Relaxed structures: amorphous Al40.5Si27.5Y26Ti6 oxide

A learned potential made each cell by melting and quenching, and set its density. DFT then relaxed only the atoms.

A cell of the glass (Al12O50Si8Ti2Y8), relaxed in r2SCAN:
80
Lattice="10.1293 0 0 0 10.1293 0 0 0 10.1293" pbc="T T T"
O 6.3 0.103 0.105
O 0.692 4.055 0.23
Y 4.789 1.978 0.256
O 1.053 9.98 0.261
Y 7.649 5.666 0.358
O 3.874 6.206 0.434
O 1.261 6.938 0.537
O 8.569 1.492 0.615
Si 6.64 8.815 0.804
O 8.283 8.701 1.268
Al 2.703 7.08 1.467
O 3.798 3.464 1.562
O 3.695 0.637 1.718
Al 4.385 5.069 1.708
O 1.354 1.923 1.778
Ti 1.787 0.172 1.881
O 6.336 2.424 1.883
O 6.118 5.085 1.888
O 9.02 5.678 1.888
Si 7.813 1.778 2.027
O 5.735 8.564 2.105
O 2.818 8.584 2.298
Y 0.468 3.948 2.499
Si 8.58 9.188 2.808
O 8.445 3.051 2.876
O 3.333 6.045 2.863
Al 4.367 9.395 2.852
O 7.736 0.424 2.977
O 0.003 9.669 3.016
Al 6.8 3.968 3.132
Y 3.494 2.245 3.419
Al 8.891 6.154 3.55
O 8.278 7.906 3.779
O 2.024 0.517 3.962
O 4.816 0.481 4.08
O 1.96 3.548 4.118
O 0.242 5.477 4.07
O 5.378 3.44 4.178
O 7.423 5.368 4.186
Si 0.599 0.07 4.547
Al 3.477 6.707 4.505
O 4.414 8.198 4.516
Y 6.464 7.146 5.057
O 9.823 1.178 5.269
O 4.66 5.623 5.343
O 0.581 8.81 5.336
Si 4.992 4.045 5.623
Al 4.647 9.758 5.582
O 2.226 6.816 5.679
Y 1.311 4.66 5.85
O 3.718 3.269 6.334
Si 0.979 7.647 6.387
O 6.005 9.002 6.446
O 10.01 6.46 6.478
O 3.615 0.624 6.577
O 6.242 3.84 6.608
Al 9.807 2.169 6.725
O 9.492 3.93 6.696
O 7.446 6.731 7.029
O 1.443 2.338 7.057
Si 3.034 1.976 7.214
Al 8.824 5.491 7.446
O 1.222 8.323 7.805
O 4.921 7.055 8.029
Ti 6.495 8.003 7.964
O 9.257 1.503 8.246
Si 6.372 3.681 8.215
O 2.31 5.38 8.355
O 7.697 4.508 8.6
O 7.988 9.269 8.573
O 6.494 2.138 8.709
O 3.159 1.973 8.834
Al 3.974 5.789 8.822
O 5.086 4.321 8.991
O 9.51 6.184 9.017
Al 7.782 0.879 9.159
Y 9.984 8.42 9.396
Y 0.869 2.03 9.639
Al 1.007 5.569 9.553
O 6.596 7.527 9.94

A cell of the glass (Al12O50Si8Ti2Y8), relaxed in r2SCAN:
80
Lattice="10.1293 0 0 0 10.1293 0 0 0 10.1293" pbc="T T T"
O 5.027 2.051 0.013
Ti 2.168 9.019 0.023
O 7.093 0.478 0.177
O 4.469 4.815 0.233
O 2.553 2.33 0.424
O 9.255 2.953 0.397
O 2.352 7.174 0.55
Al 3.667 0.96 0.951
Si 6.409 1.468 1.297
Al 8.245 4.246 1.317
O 9.521 5.617 1.279
Y 8.838 9.467 1.423
O 6.737 3.082 1.452
Al 5.487 4.354 1.576
Y 0.774 2.729 1.702
O 2.399 9.998 1.668
O 6.737 5.535 1.986
O 5.044 0.873 2.073
Y 1.107 6.484 2.327
O 1.926 4.486 2.509
O 7.444 0.895 2.572
O 9.944 1.06 2.828
O 4.521 3.874 2.907
O 7.786 7.855 2.899
O 8.828 3.624 3.05
Si 6.615 6.716 3.083
O 0.176 8.463 3.128
O 5.13 7.295 3.153
O 2.482 2.211 3.409
Si 3.036 3.736 3.472
Y 1.685 0.1 3.712
Al 8.57 1.922 3.652
O 2.596 6.975 4.041
Y 5.733 0.415 4.128
O 9.88 5.967 4.149
Al 9.122 7.565 4.125
O 3.669 9.594 4.367
O 7.096 6.008 4.472
Al 4.22 7.954 4.507
Al 9.317 4.375 4.633
O 7.283 1.932 4.881
O 2.988 4.519 4.937
O 9.941 2.675 5.059
O 5.987 8.606 5.276
Si 2.578 6.035 5.368
O 4.868 1.626 5.715
O 8.665 8.247 5.694
O 1.779 1.127 5.951
Si 6.964 5.398 5.98
Al 6.251 2.654 6.135
O 5.789 4.343 6.13
O 8.364 4.559 6.139
O 3.652 7.171 6.14
Si 0.454 1.997 6.435
O 1.405 5.927 6.416
Si 7.14 8.226 6.363
Al 3.443 1.036 6.525
O 6.874 6.707 6.929
O 4.043 9.584 7.146
O 9.635 0.995 7.258
O 0.675 3.267 7.432
Si 3.387 8.147 7.544
O 7.27 9.241 7.604
O 6.807 2.26 7.746
Al 1.129 4.932 7.8
O 3.595 2.137 7.922
O 1.857 8.451 8.061
Y 9.624 9.08 8.095
Y 5.75 0.508 8.526
Y 8.584 3.404 8.486
O 9.861 5.537 8.561
O 4.15 7.287 8.659
O 2.565 4.8 8.826
Ti 3.643 3.173 9.367
Al 3.44 6.101 9.705
O 3.726 9.904 9.731
O 7.655 4.897 9.783
Al 8.871 6.193 9.835
O 8.75 7.935 9.843
O 0.479 9.735 10.023

A cell of the glass (Al12O50Si8Ti2Y8), relaxed in r2SCAN:
80
Lattice="10.1293 0 0 0 10.1293 0 0 0 10.1293" pbc="T T T"
O 9.038 5.763 0.079
Si 6.163 3.084 0.34
O 1.482 6.606 0.313
Ti 7.31 5.606 0.5
O 3.185 2.556 0.592
O 1.391 0.372 0.705
O 5.607 4.613 0.72
Si 7.618 8.87 0.682
O 0.709 4.017 0.763
Al 3.145 6.095 0.777
O 6.918 7.362 0.831
Y 4.849 8.638 0.8
O 9.172 8.895 0.965
Al 3.086 0.909 1.179
Al 2.078 3.375 1.669
O 6.04 2.401 1.802
O 6.764 9.611 1.849
Al 0.292 9.703 1.783
O 3.518 7.428 1.932
O 4.311 0.28 2.323
O 3.011 4.788 2.261
O 7.542 5.18 2.352
Al 5.973 0.832 2.598
O 2.017 2.008 2.764
Y 5.379 4.494 3
O 1.528 9.25 2.999
O 9.76 0.647 3.143
O 8.983 3.092 3.238
Al 2.695 7.961 3.383
Si 8.258 4.496 3.663
Al 1.413 0.739 3.783
O 7.108 1.177 3.907
Si 8.652 1.632 3.877
O 1.758 6.583 3.877
Al 2.936 5.166 4.127
O 4.423 6.198 4.167
O 9.201 5.516 4.417
O 6.937 4.018 4.48
O 4.104 3.666 4.568
O 3.612 8.616 4.71
Al 0.592 5.992 5.04
O 1.669 4.6 5.309
O 2.091 0.792 5.354
O 9.182 1.671 5.422
Ti 4.82 7.291 5.721
Al 3.549 9.885 5.953
Y 2.73 2.823 6.087
O 6.37 6.317 6.078
Y 5.975 3.061 6.195
O 0.466 7.23 6.287
O 4.472 1.313 6.361
O 5.231 8.895 6.524
O 8.86 9.396 6.473
Si 8.707 0.858 6.768
O 3.788 6.473 6.984
O 7.226 1.381 7.15
O 7.846 4.395 7.166
Si 9.524 8.089 7.191
Si 7.282 5.919 7.335
O 2.77 9.236 7.422
O 4.46 3.978 7.53
O 8.369 7.061 7.623
O 9.726 1.385 7.927
Y 5.467 0.243 8.139
Y 2.074 7.238 8.146
O 2.324 2.363 8.167
Al 4.54 5.63 8.444
O 0.297 8.58 8.43
Y 9.242 3.456 8.52
O 0.603 5.105 8.465
Y 1.552 0.384 8.646
O 6.344 5.837 8.69
Al 3.627 3.151 9.065
O 5.344 2.358 9.29
O 4.034 7.093 9.549
O 6.912 9.413 9.466
O 3.314 4.844 9.557
O 3.803 0.048 9.827
O 7.674 3.475 10.037
Si 0.496 5.396 10.062

A cell of the glass (Al12O50Si9TiY8), relaxed in r2SCAN:
80
Lattice="10.1542 0 0 0 10.1542 0 0 0 10.1542" pbc="T T T"
O 9.85 3.353 0.242
O 2.329 7.172 0.311
O 9.547 7.844 0.336
Y 4.096 8.738 0.276
O 7.524 5.464 0.372
O 4.805 6.495 0.515
Al 6.961 0.822 0.55
O 2.259 0.118 0.988
O 4.569 3.49 1.013
Al 3.048 5.637 1.015
O 8.236 9.827 0.989
O 1.544 4.592 1.086
Al 6.42 6.242 1.374
Si 8.68 8.387 1.601
Si 0.184 3.92 1.751
O 6.207 1.682 1.868
O 7.313 7.653 1.993
Si 4.878 2.495 2.227
Si 2.758 0.309 2.547
O 9.457 4.986 2.531
O 3.492 1.73 2.629
O 0.458 2.618 2.645
O 3.461 5.458 2.684
O 9.71 8.414 2.872
O 3.936 9.388 2.899
O 6.085 5.608 3.036
O 1.556 0.008 3.572
O 5.062 3.392 3.637
Si 4.667 5.055 3.62
O 9.138 0.486 3.877
Al 9.665 2.146 4.002
Si 0.142 9.491 3.953
O 8.076 2.916 4.087
Y 8.114 5.206 4.181
O 6.003 0.745 4.506
Al 4.74 9.616 4.553
Ti 6.535 2.554 4.962
O 5.705 8.252 5.023
Y 7.641 9.283 5.018
O 4.208 5.481 5.116
O 8.081 7.078 5.313
O 10.133 8.935 5.446
O 0.322 2.309 5.519
O 1.851 6.901 5.519
O 6.553 4.315 5.743
O 9.719 4.821 5.866
Si 2.818 5.681 5.953
O 3.913 9.983 6.069
O 2.098 4.24 6.154
Si 0.578 3.641 6.351
Y 9.923 6.935 6.492
O 6.793 2.034 6.668
Y 6.399 7.062 6.83
Y 2.728 8.518 7.112
O 7.299 9.338 7.189
O 3.268 6.296 7.379
Al 6.434 3.717 7.543
Y 5.49 0.507 7.728
O 0.469 3.244 7.961
O 5.744 5.324 8.078
O 8.262 6.913 8.082
O 0.728 8.19 8.2
O 8.065 3.881 8.332
O 5.09 2.697 8.359
O 4.679 7.96 8.401
Al 4.377 6.143 8.79
Y 8.892 9.376 8.834
O 2.95 10.077 8.785
Al 9.139 2.551 8.973
Al 8.454 5.467 9.108
O 0.221 5.591 9.073
O 0.344 0.807 9.212
O 7.889 1.333 9.258
O 3.177 4.825 9.425
Al 1.23 4.073 9.471
Si 1.9 0.835 9.634
O 2.389 2.408 9.643
Al 3.986 3.233 9.56
Al 0.781 7.166 9.659
O 5.637 10.148 9.916

A cell of the glass (Al13O50Si8Ti2Y7), relaxed in r2SCAN:
80
Lattice="10.0916 0 0 0 10.0916 0 0 0 10.0916" pbc="T T T"
O 6.666 0.592 0.056
O 6.173 6.054 0.351
Ti 0.163 5.445 0.473
O 0.203 3.633 0.605
Si 9.665 2.131 0.682
Al 3.928 2.574 0.805
O 0.694 1.017 0.914
O 1.843 5.897 0.858
O 5.485 8.4 1.159
O 2.618 8.612 1.378
Al 6.95 3.072 1.519
Y 8.607 8.036 1.645
Ti 5.989 0.168 1.687
O 8.437 2.21 1.733
O 5.444 2.197 1.831
Al 1.461 9.869 1.847
O 9.379 5.899 2.108
O 2.927 2.97 2.153
Al 5.994 6.046 2.282
O 7.006 4.551 2.499
O 4.287 6.408 2.553
Al 3.91 8.246 2.593
O 0.085 9.017 2.624
O 7.309 9.649 2.765
O 4.54 9.93 2.847
Y 2.477 4.955 2.933
O 7.068 7.181 3.099
Al 8.567 4.952 3.441
O 1.857 0.401 3.466
Y 3.571 1.693 3.762
O 9.817 3.822 4.038
Al 0.391 9.766 4.207
O 3.436 8.15 4.449
Al 7.078 8.611 4.363
O 3.072 3.713 4.637
O 7.591 2.089 4.803
O 1.626 6.165 4.784
O 8.793 8.676 4.9
Al 9.253 2.472 5.055
O 8.193 5.463 5.122
O 5.579 5.054 5.152
O 10.088 0.942 5.321
O 5.086 2.203 5.423
Si 2.299 7.497 5.398
O 6.225 9.919 5.362
O 1.002 8.599 5.539
Al 4.449 3.858 5.695
O 6.515 7.446 5.74
Si 6.487 1.417 5.762
Si 6.781 5.819 5.892
Y 0.367 4.942 6.285
Si 9.579 8.328 6.26
O 9.698 3.032 6.684
Y 4.787 8.583 6.701
O 2.845 7.446 6.91
O 9.556 6.877 6.997
O 6.935 1.555 7.32
O 3.927 4.139 7.281
O 4.139 0.358 7.47
O 6.801 5.471 7.486
Y 0.251 1.126 7.62
O 9.26 9.169 7.598
O 2.279 2.217 8.185
O 1.564 4.855 8.237
Si 2.838 3.844 8.399
Si 3.114 0.788 8.616
Al 8.955 7.428 8.661
O 1.897 9.785 8.654
O 4.754 7.745 8.809
Al 7.25 1.758 8.993
Al 7.095 5.032 9.139
O 9.023 1.761 9.278
O 8.739 5.66 9.288
Y 2.337 7.638 9.421
O 7.457 8.033 9.472
O 6.879 3.391 9.794
O 3.646 3.864 9.794
O 0.106 7.569 9.915
Si 5.925 7.63 9.887
O 3.749 1.05 10.078

A cell of the glass (Al12O50Si8Ti2Y8), relaxed in r2SCAN:
80
Lattice="10.1293 0 0 0 10.1293 0 0 0 10.1293" pbc="T T T"
O 6.366 3.066 0.207
Si 8.459 5.687 0.685
O 4.168 6.814 0.665
O 1.781 5.594 0.84
O 3.887 1.434 1.011
O 6.095 8.405 1.075
O 0.371 1.219 1.258
Al 0.072 9.583 1.364
O 3.476 4.017 1.506
O 7.365 4.92 1.632
Si 6.941 3.359 1.691
O 9.488 6.385 1.704
O 1.552 8.765 1.895
O 8.596 9.309 1.957
Y 4.246 9.493 1.981
O 8.15 2.407 2.206
Al 0.694 5.43 2.189
Ti 3.522 5.911 2.161
Al 4.148 2.599 2.29
Si 7.118 8.752 2.294
Al 9.885 2.269 2.523
O 5.806 2.908 2.751
O 0.244 3.914 2.955
O 6.218 9.979 2.973
O 4.708 5.47 3.315
O 1.786 6.251 3.278
O 7.15 7.53 3.349
Al 1.899 8.006 3.449
O 3.662 7.998 3.438
O 3.583 1.398 3.484
O 9.773 1.488 4.105
Y 7.32 1.27 4.181
O 0.994 8.746 4.734
Al 8.011 7.783 4.84
O 8.481 9.495 4.918
Y 4.775 6.763 5.034
Al 10.089 0.028 5.059
Si 3.696 1.637 5.096
Y 9.523 4.307 5.092
O 9.153 6.476 5.194
O 7.662 3.273 5.313
O 5.284 1.993 5.379
O 2.718 2.797 5.57
O 3.29 0.24 5.883
O 2.814 6.375 5.858
O 6.552 7.888 5.911
Al 6.085 3.443 6.024
O 5.122 4.841 6.16
Y 0.88 7.09 6.423
O 0.631 0.507 6.638
Y 3.036 4.481 6.858
O 0.532 4.728 6.893
Si 2.143 0 7.023
O 6.718 0.234 6.969
Si 6.814 8.712 7.304
O 2.096 8.618 7.569
O 8.375 8.475 7.66
O 6.333 2.949 7.793
Si 6.877 1.34 8.182
O 2.457 1.014 8.287
O 5.808 8.149 8.412
O 0.212 6.789 8.626
O 8.37 1.501 8.655
Al 0.483 4.964 8.72
O 2.422 5.563 8.662
O 4.067 3.444 8.988
Y 0.292 1.449 9.106
Si 5.651 3.859 9.118
Al 9.095 7.926 9.111
O 5.718 0.833 9.172
O 5.856 5.422 9.192
O 1.283 3.396 9.33
Ti 3.942 0.856 9.453
Y 2.164 7.596 9.673
O 9.164 4.685 9.768
O 0.057 9.168 9.777
Al 5.867 7.136 9.874
Al 2.7 4.3 9.982
O 7.827 6.982 9.994
O 3.585 9.333 9.955
